Relaxed structures from a DFT study of these cases:
- an O vacancy with added H near the interface of SiO2 on 4H-SiC(11-20)
- an O vacancy near the interface of SiO2 on 4H-SiC(11-20)

They can include metastable forms and reference structures, such as a clean host or a free molecule. Learned potentials proposed many of the starting structures, and made any amorphous part.

A periodic cell (C80H5O56Si106, charge -1), relaxed in r2SCAN:
247
Lattice="10.6618 0 0 0 10.0772 0 0.455 0.5969 26.1351" pbc="T T T"
C 8.101 2.122 0.513
Si 2.804 0.163 0.615
C 2.822 2.086 0.573
C 6.414 9.526 0.606
Si 8.115 0.219 0.708
Si 4.57 5.196 0.716
C 4.549 7.085 0.655
C 10.047 7.23 0.735
Si 6.341 7.631 0.659
Si 1.016 2.639 0.753
Si 6.327 2.731 0.761
C 0.929 4.537 0.77
C 6.335 4.603 0.807
Si 9.918 5.359 0.78
C 1.085 9.521 0.753
Si 1.173 7.676 0.884
Si 9.016 2.736 2.132
Si 0.122 0.177 2.221
Si 5.444 0.156 2.158
C 5.458 2.044 2.248
C 0.116 2.061 2.248
Si 3.692 2.674 2.179
C 3.68 4.558 2.232
C 7.265 7.114 2.216
Si 3.715 7.718 2.249
Si 9.042 7.777 2.232
C 3.671 9.623 2.189
C 9.009 9.665 2.223
C 9.023 4.627 2.26
Si 1.906 5.167 2.284
Si 7.244 5.229 2.304
C 1.978 7.038 2.367
Si 2.796 0.172 3.747
C 2.788 2.064 3.731
C 8.128 2.093 3.712
C 6.351 9.621 3.719
Si 8.122 0.2 3.758
Si 1.006 2.684 3.789
Si 6.345 2.687 3.779
C 1.011 4.566 3.811
C 6.344 4.577 3.805
Si 4.571 5.203 3.781
Si 9.904 5.217 3.804
C 4.606 7.104 3.772
C 9.909 7.12 3.779
Si 1.03 7.723 3.823
Si 6.374 7.736 3.766
C 1.022 9.614 3.759
Si 0.127 0.171 5.31
Si 5.458 0.17 5.287
C 0.122 2.062 5.317
C 5.457 2.063 5.307
Si 3.677 2.686 5.292
Si 9.009 2.697 5.292
C 3.68 4.577 5.311
C 9.011 4.584 5.325
Si 1.905 5.205 5.339
Si 7.234 5.211 5.337
C 1.914 7.102 5.345
C 7.245 7.108 5.308
Si 3.693 7.727 5.312
Si 9.017 7.737 5.319
C 3.681 9.616 5.288
C 9.006 9.628 5.296
Si 2.791 0.169 6.841
Si 8.119 0.175 6.844
C 2.787 2.064 6.829
C 8.118 2.069 6.832
C 4.575 7.102 6.842
C 1.012 9.617 6.847
C 6.343 9.617 6.83
Si 1.009 2.688 6.864
Si 6.34 2.689 6.856
C 1.013 4.577 6.866
C 6.345 4.578 6.86
Si 4.57 5.207 6.857
Si 9.9 5.211 6.866
C 9.904 7.108 6.853
Si 1.02 7.728 6.874
Si 6.351 7.729 6.852
C 5.45 2.063 8.387
C 10.779 2.066 8.4
Si 3.672 2.686 8.382
Si 9.002 2.691 8.391
C 3.679 4.575 8.384
C 9.01 4.579 8.388
Si 1.903 5.206 8.41
Si 7.233 5.207 8.407
C 1.908 7.104 8.4
C 7.238 7.104 8.386
Si 3.685 7.725 8.387
Si 9.013 7.729 8.397
C 3.675 9.614 8.376
C 9.004 9.619 8.379
Si 5.452 10.246 8.386
Si 10.78 10.25 8.396
C 2.776 2.058 9.906
C 8.11 2.064 9.924
Si 6.333 2.691 9.942
C 1.012 4.577 9.939
C 6.35 4.579 9.934
Si 4.574 5.2 9.932
Si 9.896 5.207 9.935
C 4.577 7.097 9.907
C 9.906 7.104 9.926
Si 1.016 7.728 9.942
Si 6.355 7.723 9.937
C 1.001 9.621 9.932
C 6.336 9.613 9.921
Si 2.78 10.243 9.925
Si 8.111 10.246 9.928
Si 1.002 2.691 9.957
Si 3.662 2.683 11.446
C 3.675 4.564 11.448
Si 3.689 7.712 11.446
C 5.434 2.058 11.469
C 10.765 2.08 11.512
Si 8.99 2.693 11.477
C 9.015 4.576 11.454
Si 1.911 5.207 11.484
Si 7.232 5.197 11.515
C 1.911 7.103 11.466
C 7.262 7.102 11.465
Si 9.03 7.728 11.478
C 3.663 9.603 11.458
C 8.994 9.618 11.458
Si 5.432 10.248 11.469
Si 10.768 10.258 11.483
C 2.737 2.043 12.937
C 4.63 7.038 12.914
C 8.074 2.042 13.002
Si 6.322 2.719 13.022
C 1.056 4.625 13.045
C 6.359 4.569 13.028
Si 4.596 5.153 12.996
Si 9.908 5.215 12.991
C 9.924 7.105 13.017
Si 1.046 7.739 13.023
Si 6.37 7.714 12.999
C 0.986 9.616 13.012
C 6.29 9.624 13.005
Si 2.753 10.242 12.998
Si 8.065 10.226 12.997
Si 1.013 2.729 13.072
Si 3.844 7.694 14.41
Si 3.575 2.639 14.469
Si 8.97 2.739 14.452
C 9.023 4.583 14.482
C 2.06 7.22 14.537
C 3.713 9.542 14.483
C 8.967 9.541 14.471
Si 10.674 10.209 14.512
C 10.717 2.019 14.581
C 5.369 2.088 14.555
C 3.688 4.525 14.564
Si 1.968 5.332 14.599
C 7.209 7.162 14.584
Si 8.985 7.676 14.559
Si 5.436 10.269 14.589
Si 7.2 5.285 14.906
H 8.48 9.934 15.371
H 2.903 2.116 15.674
O 5.617 2.835 15.798
Si 5.157 4.476 15.804
O 0.935 5.062 15.821
O 4.729 7.322 15.779
O 3.027 9.512 15.798
Si 9.966 5.29 15.931
O 9.731 6.926 15.857
O 0.532 9.469 15.877
O 6.169 9.541 15.874
O 8.481 2.319 15.988
O 0.372 2.385 15.989
Si 6.267 7.897 16.002
Si 1.765 8.423 15.952
H 7.708 5.408 16.358
Si 9.733 2.77 16.946
O 9.693 4.373 17.27
O 4.623 4.753 17.333
O 1.682 7.64 17.356
O 6.899 7.564 17.469
O 9.718 2.007 18.346
Si 4.649 4.348 18.877
Si 1.764 7.838 18.945
Si 7.193 8.182 18.938
O 8.641 8.928 18.984
O 4.027 2.89 19.15
O 3.339 8.104 19.229
O 5.91 9.131 19.22
O 6.178 4.345 19.384
O 0.667 8.959 19.371
O 3.778 10.503 19.601
O 3.799 5.367 19.795
O 1.442 6.51 19.824
Si 9.364 2.125 19.909
Si 4.438 9.086 19.874
Si 9.87 9.246 20.013
Si 3.359 1.842 20.154
O 1.759 2.037 20.189
O 7.816 2.469 20.171
O 7.248 7.125 20.156
O 9.736 0.69 20.519
O 10.22 3.243 20.701
Si 6.941 3.725 20.66
Si 2.536 5.724 20.732
Si 1.047 3.012 21.263
O 7.811 4.901 21.327
O 1.827 4.42 21.353
O 9.746 8.416 21.389
O 4.6 8.7 21.438
Si 7.223 6.376 21.584
O 3.773 1.917 21.717
O 5.907 3.293 21.804
O 3.078 6.61 21.983
O 5.701 6.392 22.151
Si 4.444 7.39 22.373
Si 5.032 2.257 22.647
O 1.051 2.337 22.751
O 8.142 7.013 22.753
Si 9.006 8.372 22.815
O 5.889 0.939 22.974
O 7.992 9.589 23.124
Si 7.182 0.67 23.909
O 8.072 2.031 23.924
O 4.42 7.886 23.91
O 4.533 2.914 24.026
O 10.042 3.768 24.03
O 10.15 8.3 23.964
Si 0.868 3.145 24.138
O 2.226 4.043 24.334
O 7.595 4.566 24.428
Si 8.646 3.306 24.738
Si 3.639 3.677 25.114
Si 3.965 8.351 25.376
Si 10.306 8.989 25.408
O 6.472 10.472 25.37
O 4.32 5.104 25.526
Si 7.768 5.8 25.498
O 7.449 7.424 25.462
O 0.972 9.962 25.525
O 3.87 9.991 25.475
O 9.152 10.122 25.523
O 0.769 2.458 25.61
H 6.014 2.89 25.731
O 9.38 5.655 25.672
O 2.473 7.747 25.699
H 1.911 5.534 26.037

A periodic cell (C80H5O56Si106, net moment 1 μB), relaxed in r2SCAN:
247
Lattice="10.6618 0 0 0 10.0772 0 0.455 0.5969 26.1351" pbc="T T T"
C 8.105 2.127 0.516
Si 2.806 0.17 0.617
C 2.825 2.092 0.578
C 6.418 9.532 0.609
Si 8.119 0.224 0.709
Si 4.573 5.202 0.716
C 4.553 7.091 0.656
C 10.051 7.235 0.737
Si 6.344 7.636 0.659
Si 1.02 2.646 0.758
Si 6.331 2.737 0.763
C 0.934 4.543 0.774
C 6.339 4.609 0.811
Si 9.922 5.365 0.781
C 1.088 9.527 0.755
Si 1.177 7.682 0.885
Si 9.021 2.741 2.132
Si 0.126 0.183 2.222
Si 5.448 0.162 2.159
Si 3.697 2.681 2.18
C 3.685 4.564 2.236
C 7.269 7.12 2.22
Si 3.719 7.724 2.248
Si 9.046 7.783 2.232
C 3.675 9.629 2.193
C 9.013 9.67 2.225
C 5.462 2.05 2.253
C 0.12 2.067 2.253
C 9.027 4.632 2.264
Si 1.911 5.174 2.285
Si 7.249 5.235 2.306
C 1.982 7.044 2.369
Si 2.8 0.178 3.747
C 2.794 2.07 3.737
C 8.133 2.099 3.717
C 6.356 9.627 3.724
Si 8.127 0.205 3.757
Si 1.012 2.69 3.79
Si 6.35 2.693 3.78
C 1.016 4.572 3.815
C 6.348 4.583 3.812
Si 4.577 5.21 3.781
Si 9.909 5.223 3.804
C 4.61 7.11 3.775
C 9.913 7.125 3.783
Si 1.035 7.73 3.822
Si 6.378 7.742 3.766
C 1.026 9.62 3.763
Si 0.132 0.177 5.309
Si 5.463 0.176 5.287
C 0.128 2.068 5.322
C 5.463 2.069 5.314
Si 3.683 2.692 5.292
Si 9.016 2.702 5.291
C 3.686 4.583 5.317
C 9.017 4.59 5.33
Si 1.911 5.212 5.338
Si 7.24 5.217 5.339
C 1.919 7.108 5.348
C 7.25 7.114 5.314
Si 3.698 7.733 5.311
Si 9.022 7.743 5.318
C 3.687 9.622 5.293
C 9.012 9.634 5.3
Si 2.797 0.175 6.84
Si 8.126 0.18 6.843
C 2.794 2.07 6.835
C 8.125 2.075 6.837
C 4.581 7.109 6.847
C 6.349 9.623 6.836
Si 1.016 2.694 6.863
Si 6.347 2.695 6.856
C 1.02 4.583 6.871
C 6.351 4.584 6.873
Si 4.576 5.213 6.857
Si 9.907 5.217 6.863
C 9.91 7.114 6.857
Si 1.026 7.735 6.872
Si 6.356 7.735 6.851
C 1.018 9.624 6.852
C 5.457 2.07 8.394
C 10.786 2.072 8.406
Si 3.679 2.692 8.38
Si 9.01 2.696 8.387
C 3.687 4.581 8.393
C 9.017 4.585 8.394
Si 1.911 5.213 8.406
Si 7.242 5.215 8.41
C 1.914 7.11 8.404
C 7.245 7.11 8.392
Si 3.691 7.731 8.384
Si 9.02 7.736 8.395
C 3.682 9.62 8.382
C 9.01 9.625 8.384
Si 5.459 10.252 8.385
Si 10.788 10.256 8.394
C 2.784 2.064 9.912
C 8.117 2.07 9.927
Si 6.341 2.693 9.939
C 1.023 4.583 9.944
Si 4.58 5.209 9.932
Si 9.907 5.215 9.928
C 4.585 7.103 9.912
C 9.914 7.11 9.931
Si 1.025 7.736 9.939
Si 6.36 7.731 9.932
C 1.008 9.627 9.937
C 6.342 9.62 9.93
Si 2.787 10.248 9.925
Si 8.119 10.252 9.925
Si 1.009 2.696 9.954
C 6.356 4.583 9.956
Si 3.666 2.685 11.445
Si 3.696 7.719 11.442
C 5.44 2.068 11.475
C 10.771 2.086 11.516
Si 8.998 2.696 11.468
C 3.692 4.568 11.461
C 9.023 4.583 11.458
Si 1.923 5.216 11.479
Si 7.25 5.21 11.505
C 1.92 7.11 11.469
C 7.268 7.109 11.472
Si 9.041 7.739 11.474
C 3.672 9.608 11.466
C 9.001 9.626 11.463
Si 5.439 10.252 11.471
Si 10.777 10.264 11.482
C 2.739 2.041 12.937
C 4.636 7.042 12.922
C 8.078 2.047 13.001
Si 6.323 2.688 13.023
C 1.066 4.631 13.04
Si 4.579 5.165 13.012
Si 9.94 5.232 12.967
C 9.938 7.116 13.019
Si 6.371 7.733 12.992
Si 1.059 7.753 13.019
C 0.993 9.626 13.019
C 6.296 9.637 13.02
Si 2.761 10.241 13.002
Si 8.077 10.228 12.999
Si 1.016 2.731 13.069
C 6.364 4.563 13.078
Si 8.978 2.736 14.442
Si 3.847 7.701 14.417
Si 3.557 2.619 14.468
C 9.06 4.603 14.463
C 2.063 7.227 14.54
C 3.724 9.549 14.5
C 8.973 9.546 14.48
Si 10.684 10.214 14.521
C 10.72 2.031 14.589
C 5.367 2.106 14.57
C 3.64 4.513 14.556
Si 1.953 5.345 14.586
Si 7.261 5.262 14.647
C 7.224 7.141 14.567
Si 8.999 7.685 14.554
Si 5.451 10.266 14.618
H 8.487 9.935 15.382
H 2.901 2.114 15.69
O 5.653 2.934 15.754
Si 5.006 4.49 15.833
O 0.957 5.064 15.837
O 4.739 7.295 15.775
O 3.042 9.505 15.817
Si 10.008 5.3 15.917
O 9.691 6.913 15.874
O 0.541 9.472 15.882
O 6.191 9.503 15.88
O 8.46 2.33 15.966
O 0.346 2.422 15.996
Si 6.279 7.859 16.007
Si 1.772 8.423 15.969
H 7.192 4.925 16.127
Si 9.692 2.792 16.946
O 9.606 4.41 17.228
O 4.57 4.761 17.365
O 6.933 7.479 17.449
O 1.672 7.618 17.354
O 9.684 2.047 18.345
Si 4.633 4.348 18.923
Si 1.751 7.821 18.95
Si 7.194 8.128 18.929
O 8.633 8.888 18.968
O 3.979 2.907 19.177
O 3.318 8.114 19.218
O 5.897 9.067 19.159
O 6.181 4.316 19.362
O 0.647 8.936 19.359
O 3.83 10.513 19.576
O 3.825 5.397 19.831
O 1.444 6.488 19.823
Si 9.352 2.121 19.922
Si 4.442 9.072 19.856
Si 9.853 9.223 20.007
Si 3.351 1.817 20.172
O 1.748 1.989 20.206
O 7.805 2.455 20.192
O 7.24 7.088 20.155
O 9.722 0.673 20.487
O 10.224 3.228 20.707
Si 6.924 3.711 20.667
Si 2.536 5.72 20.752
Si 1.05 2.988 21.273
O 1.846 4.39 21.338
O 7.79 4.883 21.341
O 9.732 8.406 21.387
O 4.61 8.687 21.416
Si 7.213 6.362 21.601
O 3.758 1.873 21.734
O 5.855 3.29 21.778
O 3.062 6.619 21.997
O 5.689 6.387 22.16
Si 4.438 7.393 22.377
Si 5.018 2.243 22.654
O 1.05 2.329 22.763
O 8.137 7.009 22.756
Si 9.002 8.369 22.821
O 5.898 0.942 22.973
O 7.993 9.589 23.125
Si 7.188 0.673 23.914
O 8.076 2.035 23.924
O 4.42 7.906 23.906
O 4.528 2.91 24.029
O 10.045 3.772 24.03
O 10.151 8.301 23.964
Si 0.869 3.147 24.147
O 2.227 4.045 24.336
O 7.597 4.571 24.431
Si 8.649 3.312 24.739
Si 3.64 3.682 25.117
Si 3.967 8.361 25.377
Si 10.309 8.993 25.407
O 6.475 10.478 25.373
O 4.324 5.107 25.527
Si 7.772 5.804 25.502
O 7.454 7.428 25.465
O 0.975 9.967 25.528
O 3.874 10 25.479
O 9.153 10.126 25.523
O 0.768 2.463 25.619
H 6.015 2.894 25.735
O 9.383 5.657 25.675
O 2.478 7.754 25.701
H 1.915 5.539 26.04

A periodic cell (C80H5O56Si106, charge +1), relaxed in r2SCAN:
247
Lattice="10.6618 0 0 0 10.0772 0 0.455 0.5969 26.1351" pbc="T T T"
C 8.103 2.118 0.518
Si 2.804 0.162 0.618
C 2.823 2.085 0.583
C 6.418 9.523 0.611
Si 8.118 0.216 0.708
Si 4.572 5.194 0.716
C 4.552 7.083 0.658
C 10.049 7.226 0.738
Si 6.343 7.628 0.659
Si 1.019 2.639 0.765
Si 6.329 2.728 0.763
C 0.933 4.535 0.777
C 6.337 4.6 0.812
Si 9.921 5.357 0.78
C 1.086 9.519 0.755
Si 1.175 7.674 0.884
Si 9.02 2.734 2.131
Si 0.124 0.176 2.221
Si 5.446 0.154 2.158
Si 3.697 2.674 2.181
C 3.684 4.557 2.238
C 7.268 7.112 2.221
Si 3.717 7.717 2.247
Si 9.045 7.775 2.23
C 3.673 9.621 2.195
C 9.012 9.663 2.227
C 5.461 2.042 2.255
C 0.118 2.06 2.26
C 9.026 4.625 2.266
Si 1.91 5.167 2.285
Si 7.248 5.228 2.304
C 1.981 7.037 2.371
Si 2.799 0.171 3.745
C 2.793 2.063 3.74
C 8.132 2.092 3.72
C 6.355 9.619 3.725
Si 8.126 0.199 3.755
Si 1.011 2.684 3.791
Si 6.35 2.686 3.778
C 1.015 4.565 3.818
C 6.347 4.576 3.813
Si 4.575 5.203 3.779
Si 9.908 5.217 3.803
C 4.609 7.103 3.777
C 9.912 7.118 3.784
Si 1.033 7.723 3.82
Si 6.377 7.736 3.762
C 1.025 9.613 3.765
Si 0.131 0.171 5.306
Si 5.462 0.169 5.282
C 0.127 2.061 5.327
C 5.462 2.062 5.316
Si 3.683 2.686 5.29
Si 9.015 2.696 5.288
C 3.685 4.576 5.319
C 9.016 4.583 5.333
Si 1.91 5.206 5.336
Si 7.24 5.211 5.333
C 7.25 7.107 5.314
Si 3.696 7.727 5.306
Si 9.021 7.737 5.314
C 3.686 9.615 5.295
C 9.011 9.628 5.302
C 1.918 7.101 5.351
Si 2.796 0.169 6.835
Si 8.125 0.174 6.839
C 2.793 2.063 6.838
C 8.124 2.069 6.841
C 4.58 7.102 6.848
Si 6.355 7.73 6.842
C 6.348 9.617 6.837
Si 1.015 2.688 6.861
Si 6.347 2.688 6.851
C 1.019 4.576 6.876
C 6.349 4.577 6.871
Si 4.575 5.207 6.852
Si 9.907 5.212 6.86
C 9.909 7.108 6.859
Si 1.025 7.729 6.868
C 1.017 9.617 6.855
C 5.456 2.063 8.396
C 10.786 2.066 8.411
Si 3.678 2.685 8.376
Si 9.011 2.69 8.384
C 3.685 4.574 8.396
C 9.016 4.579 8.4
Si 1.91 5.208 8.404
Si 7.242 5.21 8.394
C 1.914 7.104 8.407
C 7.245 7.104 8.389
Si 3.69 7.726 8.376
Si 9.02 7.731 8.389
C 3.681 9.614 8.385
C 9.01 9.619 8.388
Si 5.457 10.246 8.377
Si 10.788 10.25 8.39
C 2.783 2.058 9.916
C 8.118 2.065 9.933
Si 6.341 2.684 9.931
C 6.352 4.575 9.944
Si 4.575 5.205 9.924
Si 9.911 5.21 9.924
C 4.584 7.098 9.911
C 9.915 7.104 9.933
Si 1.026 7.73 9.934
Si 6.359 7.729 9.916
C 1.008 9.622 9.941
C 6.342 9.617 9.93
Si 2.786 10.242 9.92
Si 8.121 10.246 9.921
Si 1.009 2.689 9.951
C 1.022 4.577 9.953
Si 3.662 2.676 11.44
Si 3.694 7.715 11.431
C 5.439 2.063 11.479
C 10.772 2.08 11.525
Si 9.001 2.687 11.467
C 3.684 4.56 11.47
C 9.026 4.578 11.472
Si 1.916 5.211 11.481
Si 7.254 5.211 11.457
C 1.92 7.104 11.473
C 7.272 7.106 11.462
Si 9.046 7.737 11.467
C 3.673 9.604 11.47
C 9.003 9.621 11.468
Si 5.438 10.247 11.461
Si 10.781 10.257 11.481
C 2.736 2.034 12.942
C 4.639 7.038 12.913
C 8.079 2.043 13.008
Si 6.326 2.669 13.018
C 6.355 4.559 13.033
Si 4.579 5.169 12.991
Si 9.941 5.232 12.977
C 9.944 7.111 13.026
Si 1.068 7.747 13.021
Si 6.368 7.743 12.963
C 0.995 9.62 13.025
C 6.301 9.633 13.014
Si 2.764 10.226 13.006
Si 8.084 10.221 12.997
Si 1.009 2.72 13.075
C 1.068 4.62 13.068
Si 7.314 5.312 14.418
Si 3.855 7.682 14.415
Si 3.567 2.591 14.455
Si 8.965 2.708 14.463
C 9.019 4.598 14.512
C 7.244 7.146 14.54
C 2.071 7.215 14.548
C 3.728 9.527 14.51
C 8.979 9.551 14.488
Si 10.694 10.212 14.528
C 10.714 2.033 14.602
C 5.372 2.071 14.569
C 3.701 4.514 14.586
Si 1.962 5.345 14.608
Si 9.023 7.699 14.554
Si 5.454 10.234 14.61
H 8.493 9.934 15.394
H 2.918 2.116 15.696
O 4.775 7.226 15.745
O 5.649 2.855 15.796
O 0.949 5.055 15.845
H 6.361 5.085 15.756
O 3.07 9.47 15.838
Si 4.934 4.334 15.948
O 9.688 6.918 15.882
O 0.563 9.469 15.882
O 6.197 9.472 15.873
O 8.451 2.325 15.988
O 0.338 2.432 16.007
Si 10.007 5.311 15.953
Si 6.291 7.836 16.009
Si 1.783 8.408 15.987
Si 9.687 2.786 16.97
O 9.582 4.411 17.24
O 4.512 4.713 17.427
O 6.948 7.428 17.435
O 1.66 7.588 17.358
O 9.687 2.042 18.362
Si 7.186 8.085 18.933
Si 4.61 4.315 19.007
Si 1.737 7.795 18.962
O 8.621 8.848 18.964
O 5.877 9.015 19.125
O 3.959 2.877 19.228
O 3.304 8.09 19.211
O 6.171 4.295 19.373
O 0.63 8.91 19.352
O 3.828 10.484 19.586
O 1.43 6.464 19.836
Si 9.341 2.096 19.942
O 3.81 5.386 19.878
Si 4.435 9.038 19.854
Si 9.837 9.189 20.011
Si 3.332 1.77 20.212
O 1.731 1.952 20.231
O 7.792 2.434 20.189
O 7.222 7.048 20.156
O 9.699 0.639 20.484
O 10.21 3.197 20.731
Si 6.914 3.683 20.685
Si 2.508 5.704 20.791
Si 1.037 2.957 21.299
O 1.827 4.365 21.356
O 7.777 4.855 21.358
O 9.721 8.37 21.387
O 4.614 8.65 21.408
Si 7.197 6.336 21.616
O 3.739 1.822 21.769
O 5.822 3.258 21.766
O 3.038 6.613 22.024
O 5.671 6.353 22.166
Si 4.429 7.372 22.39
Si 5.008 2.213 22.672
O 1.042 2.298 22.784
O 8.119 6.995 22.762
Si 8.996 8.349 22.827
O 5.901 0.92 22.978
O 7.997 9.579 23.121
Si 7.193 0.659 23.918
O 8.074 2.026 23.922
O 4.425 7.901 23.909
O 4.531 2.897 24.039
O 10.043 3.762 24.034
O 10.147 8.285 23.965
Si 0.864 3.131 24.161
O 2.225 4.028 24.339
O 7.594 4.561 24.432
Si 8.646 3.302 24.74
Si 3.638 3.671 25.123
Si 3.967 8.355 25.38
Si 10.307 8.984 25.407
O 6.476 10.466 25.376
O 4.32 5.099 25.529
Si 7.771 5.795 25.502
O 7.454 7.42 25.466
O 0.972 9.959 25.529
O 3.874 9.994 25.48
O 9.151 10.116 25.522
O 0.761 2.453 25.633
H 6.013 2.882 25.738
O 9.381 5.647 25.677
O 2.478 7.746 25.702
H 1.915 5.53 26.042

A periodic cell (C80H5O56Si106, charge +2, net moment 1 μB), relaxed in r2SCAN:
247
Lattice="10.6618 0 0 0 10.0772 0 0.455 0.5969 26.1351" pbc="T T T"
C 8.098 2.124 0.513
Si 2.81 0.183 0.61
C 2.819 2.096 0.578
C 6.416 9.526 0.599
Si 8.114 0.226 0.704
Si 1.012 2.64 0.747
Si 4.567 5.198 0.706
C 4.545 7.088 0.652
C 10.04 7.227 0.739
Si 6.338 7.63 0.654
C 1.08 9.53 0.741
Si 6.322 2.733 0.752
C 0.925 4.539 0.774
C 6.332 4.604 0.804
Si 9.911 5.352 0.776
Si 1.163 7.655 0.889
Si 9.009 2.731 2.124
Si 0.112 0.173 2.242
Si 5.444 0.159 2.151
C 5.456 2.046 2.249
C 0.115 2.056 2.249
Si 3.69 2.679 2.176
C 3.679 4.564 2.233
C 7.261 7.111 2.221
Si 3.718 7.721 2.242
Si 9.033 7.773 2.237
C 3.667 9.624 2.189
C 9.007 9.662 2.226
C 9.021 4.623 2.264
Si 1.902 5.165 2.281
Si 7.237 5.226 2.298
C 1.978 7.043 2.374
Si 2.8 0.173 3.746
C 2.789 2.065 3.737
C 8.128 2.09 3.716
C 6.349 9.618 3.72
Si 8.119 0.199 3.76
Si 1.007 2.682 3.787
Si 6.342 2.686 3.774
C 1.009 4.565 3.815
C 6.342 4.575 3.809
Si 4.568 5.204 3.776
Si 9.9 5.214 3.803
C 4.603 7.103 3.775
C 9.907 7.116 3.784
Si 1.028 7.72 3.83
Si 6.371 7.734 3.765
C 1.022 9.611 3.765
Si 0.126 0.17 5.314
Si 5.458 0.168 5.286
C 0.122 2.059 5.323
C 5.458 2.06 5.313
Si 3.678 2.685 5.29
Si 9.009 2.695 5.287
C 3.681 4.574 5.317
C 9.01 4.58 5.332
Si 1.906 5.203 5.338
Si 7.233 5.209 5.332
C 7.244 7.105 5.317
Si 3.693 7.725 5.31
Si 9.015 7.733 5.32
C 3.683 9.613 5.294
C 9.007 9.624 5.3
C 1.915 7.098 5.353
Si 2.793 0.167 6.84
Si 8.121 0.172 6.845
C 2.789 2.06 6.837
C 8.12 2.064 6.839
Si 6.342 2.686 6.85
C 6.345 9.613 6.837
Si 1.011 2.686 6.862
C 1.014 4.573 6.875
C 6.345 4.574 6.868
Si 4.569 5.204 6.853
Si 9.901 5.208 6.862
C 4.577 7.099 6.85
C 9.905 7.104 6.86
Si 1.021 7.725 6.874
Si 6.351 7.726 6.853
C 1.014 9.614 6.854
C 5.452 2.058 8.394
C 10.781 2.062 8.41
Si 3.672 2.682 8.378
Si 9.007 2.687 8.384
C 3.68 4.571 8.393
C 9.011 4.574 8.399
Si 1.904 5.204 8.407
Si 7.236 5.204 8.396
C 1.91 7.1 8.41
C 7.242 7.099 8.403
Si 3.686 7.722 8.383
Si 9.017 7.726 8.393
C 3.677 9.61 8.386
C 9.007 9.614 8.387
Si 5.453 10.241 8.382
Si 10.784 10.246 8.395
C 2.776 2.053 9.916
C 8.113 2.059 9.931
Si 6.338 2.682 9.93
C 6.348 4.572 9.939
Si 4.569 5.198 9.925
Si 9.904 5.203 9.928
C 4.582 7.093 9.919
C 9.91 7.098 9.934
Si 1.023 7.726 9.939
Si 6.354 7.723 9.935
C 1.004 9.617 9.942
C 6.34 9.608 9.934
Si 2.782 10.239 9.923
Si 8.117 10.242 9.923
Si 1.003 2.686 9.953
C 1.014 4.573 9.952
Si 3.652 2.674 11.445
Si 3.693 7.713 11.439
C 5.429 2.048 11.472
C 10.768 2.076 11.526
Si 8.996 2.683 11.468
C 3.67 4.558 11.459
C 9.018 4.57 11.47
Si 1.903 5.203 11.487
Si 7.247 5.196 11.467
C 1.921 7.098 11.476
C 7.271 7.098 11.503
Si 9.043 7.733 11.465
C 3.667 9.6 11.473
C 8.998 9.616 11.467
Si 5.431 10.236 11.463
Si 10.776 10.257 11.482
C 4.643 7.031 12.937
C 2.738 2.045 12.956
C 8.068 2.035 13.008
Si 6.314 2.671 12.998
C 6.339 4.55 12.989
Si 4.564 5.149 12.987
Si 9.911 5.21 12.995
C 9.945 7.097 13.005
Si 1.069 7.745 13.018
Si 6.35 7.742 12.983
C 0.987 9.619 13.025
C 6.3 9.615 13.031
Si 2.752 10.242 13.003
Si 8.08 10.221 12.995
Si 1.008 2.723 13.082
C 1.056 4.619 13.075
Si 3.817 7.693 14.407
Si 3.568 2.636 14.482
Si 8.953 2.707 14.47
C 8.972 4.591 14.518
C 2.05 7.218 14.548
Si 9.083 7.702 14.512
C 3.709 9.539 14.498
C 8.971 9.539 14.482
Si 10.689 10.216 14.529
C 10.706 2.032 14.604
C 5.37 2.078 14.566
C 3.731 4.53 14.593
Si 7.135 5.163 14.569
Si 1.981 5.334 14.617
Si 5.428 10.263 14.594
C 7.24 7.101 14.654
H 8.49 9.906 15.397
H 2.912 2.128 15.703
H 7.69 6.955 15.668
O 5.67 2.809 15.786
O 0.943 5.05 15.838
O 4.693 7.276 15.787
O 3.041 9.503 15.815
Si 5.195 4.425 15.852
Si 9.999 5.279 15.94
O 9.686 6.905 15.863
O 0.535 9.462 15.885
O 6.146 9.54 15.901
O 8.447 2.298 15.99
O 0.329 2.426 16.007
Si 1.771 8.42 15.986
Si 6.135 7.936 16.112
Si 9.676 2.773 16.976
O 9.574 4.402 17.241
O 4.734 4.763 17.355
O 1.679 7.604 17.355
O 6.898 7.497 17.467
O 9.669 2.035 18.369
Si 4.687 4.339 18.922
Si 1.765 7.81 18.958
Si 7.199 8.142 18.978
O 8.642 8.881 18.968
O 4.004 2.903 19.125
O 3.334 8.111 19.205
O 5.9 9.077 19.165
O 6.217 4.298 19.405
O 0.656 8.922 19.351
O 3.829 10.51 19.561
O 3.842 5.391 19.79
O 1.461 6.472 19.815
Si 4.439 9.078 19.866
Si 9.362 2.108 19.956
Si 9.87 9.211 20.014
Si 3.366 1.829 20.139
O 1.763 1.997 20.18
O 7.818 2.431 20.247
O 7.246 7.083 20.175
O 9.746 0.657 20.502
O 10.242 3.224 20.714
Si 6.952 3.7 20.717
Si 2.562 5.704 20.736
Si 1.075 2.983 21.265
O 1.879 4.379 21.33
O 7.824 4.883 21.364
O 9.736 8.383 21.384
O 4.618 8.685 21.419
Si 7.227 6.352 21.626
O 3.781 1.899 21.697
O 5.885 3.306 21.836
O 3.083 6.607 21.977
O 5.703 6.383 22.174
Si 4.447 7.387 22.375
Si 5.018 2.24 22.655
O 1.07 2.324 22.757
O 8.146 7.006 22.78
Si 9.011 8.364 22.82
O 5.886 0.926 22.967
O 8.005 9.587 23.124
Si 7.179 0.664 23.899
O 8.065 2.026 23.924
O 4.411 7.9 23.905
O 4.504 2.878 24.036
O 10.04 3.761 24.022
O 10.166 8.302 23.962
Si 0.867 3.143 24.134
O 2.215 4.054 24.341
O 7.589 4.564 24.427
Si 8.643 3.306 24.725
Si 3.631 3.682 25.107
Si 3.961 8.36 25.37
Si 10.292 8.972 25.41
O 6.474 10.46 25.366
O 4.318 5.104 25.521
Si 7.767 5.8 25.49
O 7.456 7.427 25.466
O 3.861 10 25.477
O 9.173 10.133 25.527
O 0.767 2.454 25.61
O 0.972 9.97 25.558
H 6.006 2.881 25.728
O 9.378 5.653 25.669
O 2.464 7.762 25.701
H 1.905 5.532 26.036
